Relaxed structures from a DFT study of these cases:
- a 2-atom Cu cluster on bare Si0.5Ge0.5(100), with buckled dimers (p(2×2))
- a single Cu adatom on bare Si0.5Ge0.5(100), with buckled dimers (p(2×2))
- a 3-atom Cu cluster on bare Si0.5Ge0.5(100), with buckled dimers (p(2×2))
- a 4-atom Cu cluster on bare Si0.5Ge0.5(100), with buckled dimers (p(2×2))
- a 5-atom Cu cluster on bare Si0.5Ge0.5(100), with buckled dimers (p(2×2))
- a 6-atom Cu cluster on bare Si0.5Ge0.5(100), with buckled dimers (p(2×2))

They can include metastable forms and reference structures, such as a clean host or a free molecule. Learned potentials proposed many of the starting structures, and made any amorphous part.

A slab (Cu4Ge28H16Si28), relaxed in rev-vdW-DF2 with the first 32 atoms held:
76
Lattice="11.0667 0 0 0 11.0667 0 0 0 28" pbc="T T F"
H 3.598 0.842 2.015
H 9.121 0.841 2.006
H 4.704 1.916 2.021
H 10.257 1.954 2.036
H 0.807 3.582 2.037
H 6.372 3.599 2.017
H 1.93 4.685 2.029
H 7.483 4.721 2.046
H 9.133 6.326 2.044
H 3.584 6.371 2
H 4.724 7.488 2.036
H 10.237 7.505 2.044
H 0.831 9.102 2.049
H 6.342 9.119 2.042
H 1.928 10.234 2.017
H 7.467 10.225 2.018
Ge 2.767 0 2.959
Ge 8.3 0 2.959
Si 0 2.767 2.959
Ge 5.533 2.767 2.959
Ge 2.767 5.533 2.959
Si 8.3 5.533 2.959
Si 0 8.3 2.959
Si 5.533 8.3 2.959
Si 1.383 1.383 4.343
Ge 6.917 1.383 4.343
Si 4.15 4.15 4.343
Ge 9.683 4.15 4.343
Si 1.383 6.917 4.343
Si 6.917 6.917 4.343
Ge 4.15 9.683 4.343
Ge 9.683 9.683 4.343
Si 5.539 0.006 5.735
Si 2.734 2.795 5.679
Si 0.053 5.515 5.714
Ge 5.564 5.503 5.743
Si 8.262 8.3 5.696
Ge 11.044 0.059 5.784
Ge 8.331 2.742 5.845
Ge 2.717 8.306 5.77
Ge 9.65 6.882 7.025
Ge 4.144 1.436 7.059
Si 1.315 4.056 7.119
Si 1.388 9.75 7.11
Si 6.936 4.155 7.174
Ge 4.164 6.91 7.211
Ge 6.962 9.727 7.164
Si 9.719 1.393 7.312
Si 2.771 0.019 8.413
Ge 11.034 8.354 8.424
Si 8.3 5.544 8.474
Ge 5.552 2.785 8.562
Ge 2.663 5.341 8.638
Si 5.602 8.378 8.618
Si 0.047 2.726 8.688
Ge 8.317 0.06 8.779
Cu 4.799 6.233 9.566
Si 4.146 9.81 9.792
Si 7.098 6.966 9.89
Si 1.599 1.373 10.003
Ge 1.315 6.92 9.952
Ge 9.488 4.047 10.06
Si 9.743 9.609 10.062
Ge 6.845 1.494 10.227
Ge 4.077 3.912 10.208
Si 10.302 6.159 10.788
Si 0.776 10.383 10.762
Si 5.002 0.34 11.303
Ge 2.547 8.654 11.282
Si 5.933 5.337 11.422
Ge 8.808 7.934 11.578
Ge 3.154 2.127 11.849
Ge 7.736 3.336 11.813
Cu 4.238 6.96 12.055
Cu 6.564 7.533 12.22
Cu 4.787 9.361 12.326

A slab (Cu5Ge28H16Si28, net moment 1 μB), relaxed in r2SCAN+rVV10 with the first 32 atoms held:
77
Lattice="11.0667 0 0 0 11.0667 0 0 0 28" pbc="T T F"
H 3.598 0.842 2.015
H 9.121 0.841 2.006
H 4.704 1.916 2.021
H 10.257 1.954 2.036
H 0.807 3.582 2.037
H 6.372 3.599 2.017
H 1.93 4.685 2.029
H 7.483 4.721 2.046
H 9.133 6.326 2.044
H 3.584 6.371 2
H 4.724 7.488 2.036
H 10.237 7.505 2.044
H 0.831 9.102 2.049
H 6.342 9.119 2.042
H 1.928 10.234 2.017
H 7.467 10.225 2.018
Ge 2.767 0 2.959
Ge 8.3 0 2.959
Si 0 2.767 2.959
Ge 5.533 2.767 2.959
Ge 2.767 5.533 2.959
Si 8.3 5.533 2.959
Si 0 8.3 2.959
Si 5.533 8.3 2.959
Si 1.383 1.383 4.343
Ge 6.917 1.383 4.343
Si 4.15 4.15 4.343
Ge 9.683 4.15 4.343
Si 1.383 6.917 4.343
Si 6.917 6.917 4.343
Ge 4.15 9.683 4.343
Ge 9.683 9.683 4.343
Si 5.535 0.01 5.712
Si 2.73 2.801 5.699
Si 0.058 5.503 5.712
Ge 5.544 5.512 5.723
Ge 2.734 8.284 5.734
Si 8.292 8.28 5.694
Ge -0.001 0.042 5.767
Ge 8.326 2.749 5.791
Ge 4.136 1.407 7.04
Ge 9.678 6.871 7.011
Si 6.921 4.132 7.093
Si 1.406 9.718 7.071
Ge 6.929 9.691 7.108
Si 9.766 1.463 7.221
Si 1.338 4.099 7.162
Ge 4.108 6.871 7.173
Si 2.732 0.033 8.377
Si 8.285 5.519 8.373
Ge 11.042 8.335 8.388
Ge 5.536 2.795 8.488
Si 5.493 8.273 8.511
Ge 2.726 5.409 8.632
Ge 8.468 0.126 8.7
Si 0.054 2.756 8.703
Cu 6.242 10.468 9.383
Si 6.924 6.854 9.701
Si 4.012 9.71 9.735
Si 1.581 1.323 9.964
Ge 9.472 4.135 10
Ge 1.32 6.943 9.961
Si 9.852 9.68 9.959
Ge 6.969 1.649 10.129
Ge 4.118 3.994 10.092
Si 10.267 6.242 10.772
Si 0.653 10.528 11.135
Si 5.868 5.314 11.164
Ge 8.565 8.021 11.16
Si 5.101 0.287 11.265
Ge 2.406 8.701 11.309
Ge 3.234 2.166 11.649
Ge 7.722 3.476 11.774
Cu 4.151 6.867 11.894
Cu 6.854 9.792 11.877
Cu 6.452 7.402 12.108
Cu 4.576 9.228 12.138

A slab (Cu5Ge28H16Si28, net moment 1 μB), relaxed in r2SCAN+rVV10 with the first 32 atoms held:
77
Lattice="11.0667 0 0 0 11.0667 0 0 0 28" pbc="T T F"
H 3.598 0.842 2.015
H 9.121 0.841 2.006
H 4.704 1.916 2.021
H 10.257 1.954 2.036
H 0.807 3.582 2.037
H 6.372 3.599 2.017
H 1.93 4.685 2.029
H 7.483 4.721 2.046
H 9.133 6.326 2.044
H 3.584 6.371 2
H 4.724 7.488 2.036
H 10.237 7.505 2.044
H 0.831 9.102 2.049
H 6.342 9.119 2.042
H 1.928 10.234 2.017
H 7.467 10.225 2.018
Ge 2.767 0 2.959
Ge 8.3 0 2.959
Si 0 2.767 2.959
Ge 5.533 2.767 2.959
Ge 2.767 5.533 2.959
Si 8.3 5.533 2.959
Si 0 8.3 2.959
Si 5.533 8.3 2.959
Si 1.383 1.383 4.343
Ge 6.917 1.383 4.343
Si 4.15 4.15 4.343
Ge 9.683 4.15 4.343
Si 1.383 6.917 4.343
Si 6.917 6.917 4.343
Ge 4.15 9.683 4.343
Ge 9.683 9.683 4.343
Si 5.53 0.011 5.71
Si 2.736 2.812 5.682
Si 0.041 5.527 5.716
Ge 5.532 5.516 5.728
Ge 2.743 8.27 5.745
Si 8.268 8.296 5.687
Ge 0.001 0.043 5.764
Ge 8.341 2.734 5.798
Ge 4.144 1.434 7.03
Ge 9.641 6.884 7.03
Si 1.352 4.117 7.122
Si 6.933 4.138 7.081
Si 1.402 9.711 7.069
Ge 6.916 9.697 7.101
Si 9.754 1.417 7.243
Ge 4.13 6.88 7.214
Si 2.762 0.021 8.359
Si 8.258 5.504 8.397
Ge 0.015 8.312 8.417
Ge 5.569 2.797 8.491
Si 5.531 8.334 8.492
Ge 8.352 0.014 8.596
Si 0.071 2.777 8.626
Ge 2.706 5.41 8.642
Si 6.919 6.894 9.707
Si 4.136 9.783 9.702
Si 1.588 1.385 9.92
Ge 9.609 4.205 9.927
Ge 6.939 1.423 10.025
Ge 1.263 6.905 10.002
Si 9.689 9.604 9.951
Ge 4.069 3.902 10.065
Si 0.675 10.443 10.678
Si 5.513 5.575 11.091
Si 5.145 0.284 11.164
Si 10.387 6.112 11.21
Ge 2.416 8.781 11.176
Ge 8.551 7.895 11.261
Ge 8.127 3.011 11.512
Ge 3.262 2.095 11.674
Cu 3.956 7.07 11.947
Cu 6.867 9.754 11.87
Cu 6.373 7.41 12.211
Cu 4.553 9.353 12.168
Cu 7.097 4.822 12.469

A slab (Cu5Ge28H16Si28, net moment 1 μB), relaxed in r2SCAN+rVV10 with the first 32 atoms held:
77
Lattice="11.0667 0 0 0 11.0667 0 0 0 28" pbc="T T F"
H 3.598 0.842 2.015
H 9.121 0.841 2.006
H 4.704 1.916 2.021
H 10.257 1.954 2.036
H 0.807 3.582 2.037
H 6.372 3.599 2.017
H 1.93 4.685 2.029
H 7.483 4.721 2.046
H 9.133 6.326 2.044
H 3.584 6.371 2
H 4.724 7.488 2.036
H 10.237 7.505 2.044
H 0.831 9.102 2.049
H 6.342 9.119 2.042
H 1.928 10.234 2.017
H 7.467 10.225 2.018
Ge 2.767 0 2.959
Ge 8.3 0 2.959
Si 0 2.767 2.959
Ge 5.533 2.767 2.959
Ge 2.767 5.533 2.959
Si 8.3 5.533 2.959
Si 0 8.3 2.959
Si 5.533 8.3 2.959
Si 1.383 1.383 4.343
Ge 6.917 1.383 4.343
Si 4.15 4.15 4.343
Ge 9.683 4.15 4.343
Si 1.383 6.917 4.343
Si 6.917 6.917 4.343
Ge 4.15 9.683 4.343
Ge 9.683 9.683 4.343
Si 5.532 0.009 5.72
Si 2.724 2.808 5.687
Si 0.055 5.49 5.698
Ge 5.548 5.512 5.721
Ge 2.754 8.274 5.725
Si 8.26 8.309 5.684
Ge 11.058 0.049 5.76
Ge 8.337 2.748 5.795
Ge 4.113 1.415 7.036
Ge 9.656 6.863 6.961
Si 1.409 9.705 7.036
Si 6.933 4.147 7.1
Ge 6.924 9.715 7.137
Si 9.742 1.43 7.238
Si 1.333 4.091 7.159
Ge 4.142 6.884 7.183
Ge 11.059 8.289 8.3
Si 2.704 0.035 8.369
Si 8.285 5.555 8.388
Ge 5.558 2.764 8.466
Si 5.503 8.34 8.503
Ge 8.351 0.066 8.621
Ge 2.725 5.424 8.601
Si 0.032 2.756 8.689
Si 6.861 6.857 9.704
Si 4.059 9.767 9.69
Si 9.891 9.696 9.769
Ge 1.368 6.994 9.932
Si 1.451 1.224 9.983
Ge 4.201 4.079 10.045
Ge 9.494 4.166 10.006
Ge 6.985 1.561 10.07
Si 10.339 6.251 10.753
Ge 8.615 8.018 11.05
Si 5.207 0.256 11.065
Si 5.88 5.33 11.242
Ge 3.383 2.046 11.257
Ge 2.416 8.77 11.27
Si 0.505 10.536 11.296
Ge 7.739 3.405 11.717
Cu 4.139 6.936 11.911
Cu 6.457 7.494 12.018
Cu 6.987 9.887 11.983
Cu 4.654 9.279 12.052
Cu 9.566 9.898 12.162

A slab (Cu5Ge28H16Si28, net moment 1 μB), relaxed in r2SCAN+rVV10 with the first 32 atoms held:
77
Lattice="11.0667 0 0 0 11.0667 0 0 0 28" pbc="T T F"
H 3.598 0.842 2.015
H 9.121 0.841 2.006
H 4.704 1.916 2.021
H 10.257 1.954 2.036
H 0.807 3.582 2.037
H 6.372 3.599 2.017
H 1.93 4.685 2.029
H 7.483 4.721 2.046
H 9.133 6.326 2.044
H 3.584 6.371 2
H 4.724 7.488 2.036
H 10.237 7.505 2.044
H 0.831 9.102 2.049
H 6.342 9.119 2.042
H 1.928 10.234 2.017
H 7.467 10.225 2.018
Ge 2.767 0 2.959
Ge 8.3 0 2.959
Si 0 2.767 2.959
Ge 5.533 2.767 2.959
Ge 2.767 5.533 2.959
Si 8.3 5.533 2.959
Si 0 8.3 2.959
Si 5.533 8.3 2.959
Si 1.383 1.383 4.343
Ge 6.917 1.383 4.343
Si 4.15 4.15 4.343
Ge 9.683 4.15 4.343
Si 1.383 6.917 4.343
Si 6.917 6.917 4.343
Ge 4.15 9.683 4.343
Ge 9.683 9.683 4.343
Si 5.541 0.001 5.71
Si 2.731 2.799 5.673
Si 0.053 5.51 5.705
Ge 5.549 5.501 5.716
Ge 2.714 8.304 5.739
Si 8.278 8.294 5.679
Ge 11.052 0.06 5.765
Ge 8.33 2.746 5.808
Ge 4.138 1.421 7.014
Ge 9.656 6.875 6.999
Si 1.321 4.064 7.123
Si 6.925 4.149 7.113
Si 1.383 9.732 7.075
Ge 6.965 9.717 7.11
Ge 4.132 6.892 7.151
Si 9.743 1.43 7.261
Si 2.765 0.019 8.361
Si 8.315 5.501 8.394
Ge 11.061 8.313 8.372
Ge 5.549 2.763 8.473
Si 5.581 8.336 8.49
Ge 8.347 0.061 8.648
Si 0.029 2.77 8.698
Ge 2.631 5.354 8.654
Cu 4.782 6.196 9.459
Si 7.05 6.904 9.739
Si 4.145 9.762 9.675
Ge 1.2 6.888 9.943
Si 9.746 9.622 9.926
Si 1.606 1.354 9.966
Ge 9.507 4.191 10.03
Ge 6.922 1.499 10.076
Ge 4.111 3.879 10.12
Si 0.768 10.37 10.686
Ge 2.488 8.621 11.125
Si 5.155 0.244 11.153
Si 10.382 6.118 11.22
Si 5.931 5.263 11.292
Ge 8.662 7.975 11.31
Ge 3.278 2.049 11.735
Ge 7.77 3.31 11.67
Cu 4.168 6.837 11.889
Cu 6.904 9.787 11.878
Cu 6.467 7.423 12.077
Cu 4.605 9.215 12.072

A slab (Cu5Ge28H16Si28, net moment 1 μB), relaxed in r2SCAN+rVV10 with the first 32 atoms held:
77
Lattice="11.0667 0 0 0 11.0667 0 0 0 28" pbc="T T F"
H 3.598 0.842 2.015
H 9.121 0.841 2.006
H 4.704 1.916 2.021
H 10.257 1.954 2.036
H 0.807 3.582 2.037
H 6.372 3.599 2.017
H 1.93 4.685 2.029
H 7.483 4.721 2.046
H 9.133 6.326 2.044
H 3.584 6.371 2
H 4.724 7.488 2.036
H 10.237 7.505 2.044
H 0.831 9.102 2.049
H 6.342 9.119 2.042
H 1.928 10.234 2.017
H 7.467 10.225 2.018
Ge 2.767 0 2.959
Ge 8.3 0 2.959
Si 0 2.767 2.959
Ge 5.533 2.767 2.959
Ge 2.767 5.533 2.959
Si 8.3 5.533 2.959
Si 0 8.3 2.959
Si 5.533 8.3 2.959
Si 1.383 1.383 4.343
Ge 6.917 1.383 4.343
Si 4.15 4.15 4.343
Ge 9.683 4.15 4.343
Si 1.383 6.917 4.343
Si 6.917 6.917 4.343
Ge 4.15 9.683 4.343
Ge 9.683 9.683 4.343
Si 5.536 0.01 5.709
Si 2.728 2.801 5.692
Si 0.062 5.496 5.706
Ge 5.544 5.511 5.715
Ge 2.733 8.288 5.732
Si 8.292 8.281 5.689
Ge 11.06 0.048 5.76
Ge 8.326 2.748 5.788
Ge 4.134 1.407 7.036
Ge 9.678 6.869 7
Si 6.921 4.137 7.089
Si 1.401 9.724 7.063
Ge 6.933 9.694 7.103
Si 9.764 1.462 7.221
Si 1.341 4.093 7.161
Ge 4.106 6.867 7.163
Si 2.731 0.036 8.376
Si 8.287 5.519 8.367
Ge 11.041 8.338 8.367
Ge 5.535 2.794 8.473
Si 5.493 8.271 8.497
Ge 2.735 5.405 8.619
Ge 8.456 0.127 8.692
Si 0.054 2.753 8.698
Cu 6.246 10.444 9.394
Si 6.93 6.854 9.691
Si 4.008 9.709 9.726
Ge 1.317 6.948 9.931
Si 9.849 9.675 9.935
Si 1.58 1.319 9.983
Ge 9.473 4.144 10.01
Ge 6.946 1.64 10.124
Ge 4.135 4.004 10.088
Si 10.266 6.254 10.754
Si 0.651 10.512 11.108
Si 5.881 5.31 11.165
Ge 8.579 8.029 11.15
Si 5.095 0.293 11.257
Ge 2.392 8.682 11.308
Ge 3.241 2.183 11.645
Ge 7.727 3.459 11.781
Cu 4.154 6.842 11.89
Cu 6.861 9.82 11.874
Cu 6.447 7.434 12.054
Cu 4.579 9.208 12.083

A slab (Cu5Ge28H16Si28, net moment 1 μB), relaxed in r2SCAN+rVV10 with the first 32 atoms held:
77
Lattice="11.0667 0 0 0 11.0667 0 0 0 28" pbc="T T F"
H 3.598 0.842 2.015
H 9.121 0.841 2.006
H 4.704 1.916 2.021
H 10.257 1.954 2.036
H 0.807 3.582 2.037
H 6.372 3.599 2.017
H 1.93 4.685 2.029
H 7.483 4.721 2.046
H 9.133 6.326 2.044
H 3.584 6.371 2
H 4.724 7.488 2.036
H 10.237 7.505 2.044
H 0.831 9.102 2.049
H 6.342 9.119 2.042
H 1.928 10.234 2.017
H 7.467 10.225 2.018
Ge 2.767 0 2.959
Ge 8.3 0 2.959
Si 0 2.767 2.959
Ge 5.533 2.767 2.959
Ge 2.767 5.533 2.959
Si 8.3 5.533 2.959
Si 0 8.3 2.959
Si 5.533 8.3 2.959
Si 1.383 1.383 4.343
Ge 6.917 1.383 4.343
Si 4.15 4.15 4.343
Ge 9.683 4.15 4.343
Si 1.383 6.917 4.343
Si 6.917 6.917 4.343
Ge 4.15 9.683 4.343
Ge 9.683 9.683 4.343
Si 5.537 0.01 5.702
Si 2.733 2.812 5.675
Si 0.045 5.518 5.708
Ge 5.533 5.516 5.722
Ge 2.744 8.271 5.742
Si 8.269 8.3 5.682
Ge 11.065 0.043 5.759
Ge 8.339 2.732 5.794
Ge 4.147 1.431 7.019
Ge 9.646 6.886 7.018
Si 1.353 4.113 7.121
Si 6.933 4.143 7.076
Si 1.403 9.714 7.064
Ge 6.919 9.702 7.099
Si 9.753 1.416 7.238
Ge 4.13 6.879 7.206
Si 2.769 0.024 8.349
Si 8.264 5.505 8.389
Ge 0.008 8.316 8.4
Ge 5.567 2.8 8.473
Si 5.532 8.332 8.484
Ge 8.352 0.015 8.589
Si 0.072 2.768 8.62
Ge 2.713 5.41 8.628
Si 6.915 6.888 9.695
Si 4.136 9.786 9.69
Si 1.588 1.363 9.925
Ge 9.605 4.198 9.931
Si 9.681 9.59 9.936
Ge 6.929 1.425 10.013
Ge 1.259 6.907 9.975
Ge 4.074 3.901 10.06
Si 0.673 10.419 10.663
Si 5.503 5.57 11.069
Si 5.15 0.287 11.158
Si 10.388 6.114 11.187
Ge 2.409 8.764 11.16
Ge 8.556 7.887 11.253
Ge 8.117 3.008 11.511
Ge 3.264 2.09 11.681
Cu 3.944 7.054 11.948
Cu 6.884 9.754 11.853
Cu 4.569 9.332 12.113
Cu 6.364 7.407 12.176
Cu 7.105 4.851 12.453

A slab (Cu5Ge28H16Si28, net moment 1 μB), relaxed in PBEsol with the first 32 atoms held:
77
Lattice="11.0667 0 0 0 11.0667 0 0 0 28" pbc="T T F"
H 3.598 0.842 2.015
H 9.121 0.841 2.006
H 4.704 1.916 2.021
H 10.257 1.954 2.036
H 0.807 3.582 2.037
H 6.372 3.599 2.017
H 1.93 4.685 2.029
H 7.483 4.721 2.046
H 9.133 6.326 2.044
H 3.584 6.371 2
H 4.724 7.488 2.036
H 10.237 7.505 2.044
H 0.831 9.102 2.049
H 6.342 9.119 2.042
H 1.928 10.234 2.017
H 7.467 10.225 2.018
Ge 2.767 0 2.959
Ge 8.3 0 2.959
Si 0 2.767 2.959
Ge 5.533 2.767 2.959
Ge 2.767 5.533 2.959
Si 8.3 5.533 2.959
Si 0 8.3 2.959
Si 5.533 8.3 2.959
Si 1.383 1.383 4.343
Ge 6.917 1.383 4.343
Si 4.15 4.15 4.343
Ge 9.683 4.15 4.343
Si 1.383 6.917 4.343
Si 6.917 6.917 4.343
Ge 4.15 9.683 4.343
Ge 9.683 9.683 4.343
Si 5.53 0.01 5.721
Si 2.724 2.811 5.687
Si 0.062 5.486 5.693
Ge 5.547 5.511 5.717
Ge 2.754 8.271 5.729
Si 8.259 8.311 5.684
Ge 11.062 0.045 5.767
Ge 8.333 2.75 5.801
Ge 9.648 6.848 6.948
Ge 4.107 1.412 7.042
Si 1.402 9.687 7.049
Si 6.915 4.144 7.104
Ge 6.926 9.718 7.139
Si 9.748 1.435 7.238
Si 1.329 4.087 7.156
Ge 4.145 6.881 7.185
Ge 11.052 8.252 8.319
Si 2.691 0.034 8.369
Si 8.274 5.55 8.374
Ge 5.558 2.751 8.493
Si 5.501 8.345 8.502
Ge 8.354 0.075 8.625
Ge 2.73 5.416 8.6
Si 0.031 2.762 8.689
Si 6.86 6.862 9.692
Si 4.068 9.779 9.687
Si 9.902 9.707 9.762
Si 1.445 1.228 9.977
Ge 9.495 4.192 9.985
Ge 1.426 7.008 9.972
Ge 7.035 1.593 10.101
Ge 4.196 4.087 10.07
Si 10.353 6.298 10.701
Si 5.231 0.266 11.038
Ge 8.613 8.036 11.04
Ge 3.399 2.027 11.242
Si 5.891 5.348 11.247
Ge 2.433 8.812 11.304
Si 0.506 10.543 11.303
Ge 7.748 3.472 11.738
Cu 4.156 6.954 11.854
Cu 7.003 9.909 11.935
Cu 6.468 7.524 12.005
Cu 4.679 9.289 12.041
Cu 9.551 9.933 12.143

A slab (Cu5Ge28H16Si28, net moment 1 μB), relaxed in rev-vdW-DF2 with the first 32 atoms held:
77
Lattice="11.0667 0 0 0 11.0667 0 0 0 28" pbc="T T F"
H 3.598 0.842 2.015
H 9.121 0.841 2.006
H 4.704 1.916 2.021
H 10.257 1.954 2.036
H 0.807 3.582 2.037
H 6.372 3.599 2.017
H 1.93 4.685 2.029
H 7.483 4.721 2.046
H 9.133 6.326 2.044
H 3.584 6.371 2
H 4.724 7.488 2.036
H 10.237 7.505 2.044
H 0.831 9.102 2.049
H 6.342 9.119 2.042
H 1.928 10.234 2.017
H 7.467 10.225 2.018
Ge 2.767 0 2.959
Ge 8.3 0 2.959
Si 0 2.767 2.959
Ge 5.533 2.767 2.959
Ge 2.767 5.533 2.959
Si 8.3 5.533 2.959
Si 0 8.3 2.959
Si 5.533 8.3 2.959
Si 1.383 1.383 4.343
Ge 6.917 1.383 4.343
Si 4.15 4.15 4.343
Ge 9.683 4.15 4.343
Si 1.383 6.917 4.343
Si 6.917 6.917 4.343
Ge 4.15 9.683 4.343
Ge 9.683 9.683 4.343
Si 5.53 0.009 5.742
Si 2.724 2.809 5.701
Si 0.06 5.492 5.712
Ge 5.55 5.509 5.738
Si 8.257 8.306 5.704
Ge 11.065 0.047 5.791
Ge 8.335 2.75 5.827
Ge 2.75 8.274 5.752
Ge 9.65 6.852 6.998
Ge 4.106 1.413 7.081
Si 6.921 4.148 7.148
Si 1.411 9.698 7.094
Si 1.332 4.09 7.178
Ge 4.154 6.89 7.227
Ge 6.922 9.712 7.179
Si 9.748 1.433 7.279
Si 2.708 0.025 8.44
Si 8.27 5.552 8.443
Ge 11.055 8.27 8.379
Ge 5.562 2.754 8.55
Ge 2.733 5.414 8.646
Si 5.504 8.347 8.579
Ge 8.356 0.071 8.683
Si 0.039 2.764 8.725
Si 6.864 6.867 9.785
Si 4.069 9.769 9.788
Si 9.902 9.711 9.85
Si 1.455 1.25 10.039
Ge 1.418 6.999 10.041
Ge 9.497 4.169 10.061
Ge 7.026 1.579 10.184
Ge 4.191 4.088 10.151
Si 10.366 6.264 10.835
Ge 8.627 8.041 11.147
Si 5.222 0.255 11.163
Si 5.896 5.343 11.34
Ge 3.367 2.053 11.403
Ge 2.418 8.808 11.411
Si 0.492 10.583 11.379
Ge 7.772 3.433 11.869
Cu 4.14 6.926 12.033
Cu 7.002 9.928 12.123
Cu 6.481 7.505 12.172
Cu 4.657 9.296 12.233
Cu 9.558 9.965 12.302

A slab (Cu5Ge28H16Si28), relaxed in PBEsol with the first 32 atoms held:
77
Lattice="11.0667 0 0 0 11.0667 0 0 0 28" pbc="T T F"
H 3.598 0.842 2.015
H 9.121 0.841 2.006
H 4.704 1.916 2.021
H 10.257 1.954 2.036
H 0.807 3.582 2.037
H 6.372 3.599 2.017
H 1.93 4.685 2.029
H 7.483 4.721 2.046
H 9.133 6.326 2.044
H 3.584 6.371 2
H 4.724 7.488 2.036
H 10.237 7.505 2.044
H 0.831 9.102 2.049
H 6.342 9.119 2.042
H 1.928 10.234 2.017
H 7.467 10.225 2.018
Ge 2.767 0 2.959
Ge 8.3 0 2.959
Si 0 2.767 2.959
Ge 5.533 2.767 2.959
Ge 2.767 5.533 2.959
Si 8.3 5.533 2.959
Si 0 8.3 2.959
Si 5.533 8.3 2.959
Si 1.383 1.383 4.343
Ge 6.917 1.383 4.343
Si 4.15 4.15 4.343
Ge 9.683 4.15 4.343
Si 1.383 6.917 4.343
Si 6.917 6.917 4.343
Ge 4.15 9.683 4.343
Ge 9.683 9.683 4.343
Si 5.539 0.01 5.706
Si 2.737 2.798 5.669
Si 0.05 5.515 5.694
Ge 5.552 5.502 5.719
Ge 2.702 8.319 5.747
Si 8.265 8.301 5.674
Ge 11.034 0.064 5.756
Ge 8.32 2.753 5.822
Ge 4.164 1.442 7.022
Ge 9.648 6.878 6.982
Si 1.312 4.064 7.095
Si 6.913 4.153 7.143
Ge 4.136 6.902 7.147
Ge 6.949 9.724 7.11
Si 1.361 9.752 7.077
Si 9.719 1.409 7.262
Si 2.718 0.082 8.321
Si 8.287 5.555 8.396
Ge 11.02 8.34 8.37
Ge 5.543 2.778 8.54
Si 5.575 8.37 8.523
Si 0.026 2.753 8.648
Ge 2.659 5.336 8.608
Ge 8.326 0.036 8.68
Cu 4.803 6.219 9.435
Si 4.045 9.772 9.628
Si 7.074 6.977 9.791
Si 1.604 1.405 9.922
Ge 1.277 6.91 9.892
Ge 9.439 4.083 9.967
Si 9.719 9.601 9.973
Ge 6.933 1.496 10.169
Ge 4.111 3.944 10.176
Si 10.21 6.223 10.643
Si 0.766 10.387 10.561
Si 4.899 0.419 10.998
Ge 2.425 8.689 11.181
Si 5.929 5.415 11.34
Cu 6.762 10.102 11.322
Ge 8.737 7.983 11.499
Ge 3.17 2.136 11.742
Ge 7.686 3.434 11.693
Cu 4.192 6.971 11.846
Cu 6.451 7.74 11.986
Cu 4.59 9.351 11.984

A slab (Cu5Ge28H16Si28, net moment 1 μB), relaxed in rev-vdW-DF2 with the first 32 atoms held:
77
Lattice="11.0667 0 0 0 11.0667 0 0 0 28" pbc="T T F"
H 3.598 0.842 2.015
H 9.121 0.841 2.006
H 4.704 1.916 2.021
H 10.257 1.954 2.036
H 0.807 3.582 2.037
H 6.372 3.599 2.017
H 1.93 4.685 2.029
H 7.483 4.721 2.046
H 9.133 6.326 2.044
H 3.584 6.371 2
H 4.724 7.488 2.036
H 10.237 7.505 2.044
H 0.831 9.102 2.049
H 6.342 9.119 2.042
H 1.928 10.234 2.017
H 7.467 10.225 2.018
Ge 2.767 0 2.959
Ge 8.3 0 2.959
Si 0 2.767 2.959
Ge 5.533 2.767 2.959
Ge 2.767 5.533 2.959
Si 8.3 5.533 2.959
Si 0 8.3 2.959
Si 5.533 8.3 2.959
Si 1.383 1.383 4.343
Ge 6.917 1.383 4.343
Si 4.15 4.15 4.343
Ge 9.683 4.15 4.343
Si 1.383 6.917 4.343
Si 6.917 6.917 4.343
Ge 4.15 9.683 4.343
Ge 9.683 9.683 4.343
Si 5.54 0.003 5.727
Si 2.731 2.8 5.682
Si 0.055 5.516 5.72
Ge 5.554 5.5 5.742
Si 8.271 8.293 5.693
Ge 11.054 0.065 5.792
Ge 8.327 2.751 5.843
Ge 2.708 8.307 5.769
Ge 4.144 1.43 7.047
Ge 9.653 6.879 7.036
Si 1.317 4.06 7.137
Si 1.389 9.745 7.127
Ge 6.961 9.719 7.144
Si 6.924 4.155 7.174
Ge 4.141 6.899 7.205
Si 9.747 1.436 7.305
Si 2.778 0.029 8.416
Ge 11.05 8.337 8.442
Si 8.306 5.519 8.465
Ge 5.542 2.771 8.558
Si 5.59 8.35 8.568
Ge 8.339 0.074 8.706
Si 0.041 2.774 8.737
Ge 2.626 5.342 8.698
Cu 4.782 6.191 9.555
Si 7.056 6.93 9.838
Si 4.15 9.772 9.758
Si 1.611 1.367 10.014
Ge 1.192 6.875 10.016
Si 9.725 9.643 10.018
Ge 9.51 4.177 10.101
Ge 6.928 1.505 10.188
Ge 4.073 3.865 10.231
Si 0.752 10.388 10.761
Ge 2.492 8.629 11.21
Si 5.128 0.247 11.267
Si 10.393 6.102 11.331
Si 5.935 5.272 11.406
Ge 8.668 7.991 11.449
Ge 7.787 3.318 11.808
Ge 3.225 2.038 11.885
Cu 4.155 6.832 12.011
Cu 6.895 9.821 12.008
Cu 6.468 7.429 12.255
Cu 4.58 9.233 12.278
